Relaxed structures: Fm-3m NdS(100) on Fm-3m Cu(100)

2 cells of NdS(100) on 5 of Cu(100), with [010] along [01-3]; the film is strained by −1.6% and −1.6% in the plane and +0.5% along its normal. The learned potential PET-MAD placed the film on the substrate, for up to three pairs of terminations. DFT then relaxed up to 6 Å on each side of the interface, with the rest of the substrate held and the rest of the film rigid, and the same atoms of each slab alone.

The interface (35 Cu, 10 Nd and 10 S atoms), relaxed in r2SCAN+rVV10:
55
Lattice="2.5239 5.0479 0 -5.0479 2.5239 0 0 0 40.32" pbc="T T F"
Cu -2.524 2.523 7.446
Cu 0 2.523 7.446
Cu -2.524 5.047 7.446
Cu 0 5.047 7.446
Cu -2.524 7.57 7.446
Cu -1.263 1.261 9.164
Cu -3.787 3.784 9.164
Cu -1.263 3.784 9.164
Cu 1.261 3.784 9.164
Cu -1.263 6.308 9.164
Cu 0.001 0.001 10.941
Cu -2.523 2.525 10.941
Cu 0.001 2.525 10.941
Cu -2.523 5.049 10.941
Cu 0.001 5.049 10.941
Cu -1.262 1.262 12.695
Cu -3.786 3.786 12.695
Cu -1.262 3.786 12.695
Cu 1.262 3.786 12.695
Cu -1.262 6.31 12.695
Cu -5.046 2.523 14.5
Cu -2.522 2.527 14.481
Cu -0.003 2.527 14.482
Cu -2.52 5.047 14.48
Cu -0.001 5.044 14.481
Cu -1.282 1.283 16.251
Cu -3.76 3.806 16.252
Cu -1.262 3.79 16.296
Cu 1.242 3.766 16.257
Cu -1.241 6.284 16.258
Cu -5.046 2.526 17.856
Cu -0.015 2.497 18.046
Cu -2.547 2.54 18.053
Cu 0.029 5.031 18.066
Cu -2.506 5.073 18.074
Nd -1.187 3.729 20.643
Nd -2.442 7.519 20.567
S -3.705 4.996 20.959
S 0.078 6.252 20.959
S -1.18 3.729 23.712
S -2.443 7.516 23.709
Nd -3.703 4.992 23.794
Nd 0.081 6.254 23.794
Nd -1.18 3.731 26.665
S -3.704 4.993 26.665
S 0.082 6.255 26.665
Nd -2.442 7.517 26.665
S -1.182 3.736 29.614
Nd -3.704 4.996 29.634
Nd 0.082 6.258 29.634
S -2.444 7.522 29.614
Nd -1.18 3.735 32.462
Nd -2.442 7.521 32.462
S -3.703 4.998 32.738
S 0.083 6.26 32.738

The strained slab of Fm-3m NdS(100) alone (10 Nd and 10 S atoms), relaxed in r2SCAN+rVV10:
20
Lattice="2.5239 5.0479 0 -5.0479 2.5239 0 0 0 25.6" pbc="T T F"
S -3.695 4.996 6.862
S 0.091 6.258 6.862
Nd -1.171 3.734 7.228
Nd -2.433 7.52 7.228
Nd -3.695 4.995 9.853
Nd 0.091 6.257 9.853
S -1.171 3.733 9.994
S -2.433 7.519 9.994
Nd -1.171 3.731 12.802
S -3.695 4.993 12.802
S 0.091 6.255 12.802
Nd -2.433 7.517 12.802
S -1.173 3.736 15.751
Nd -3.695 4.996 15.771
Nd 0.091 6.258 15.771
S -2.435 7.521 15.751
Nd -1.171 3.735 18.599
Nd -2.433 7.52 18.599
S -3.694 4.998 18.875
S 0.091 6.26 18.875
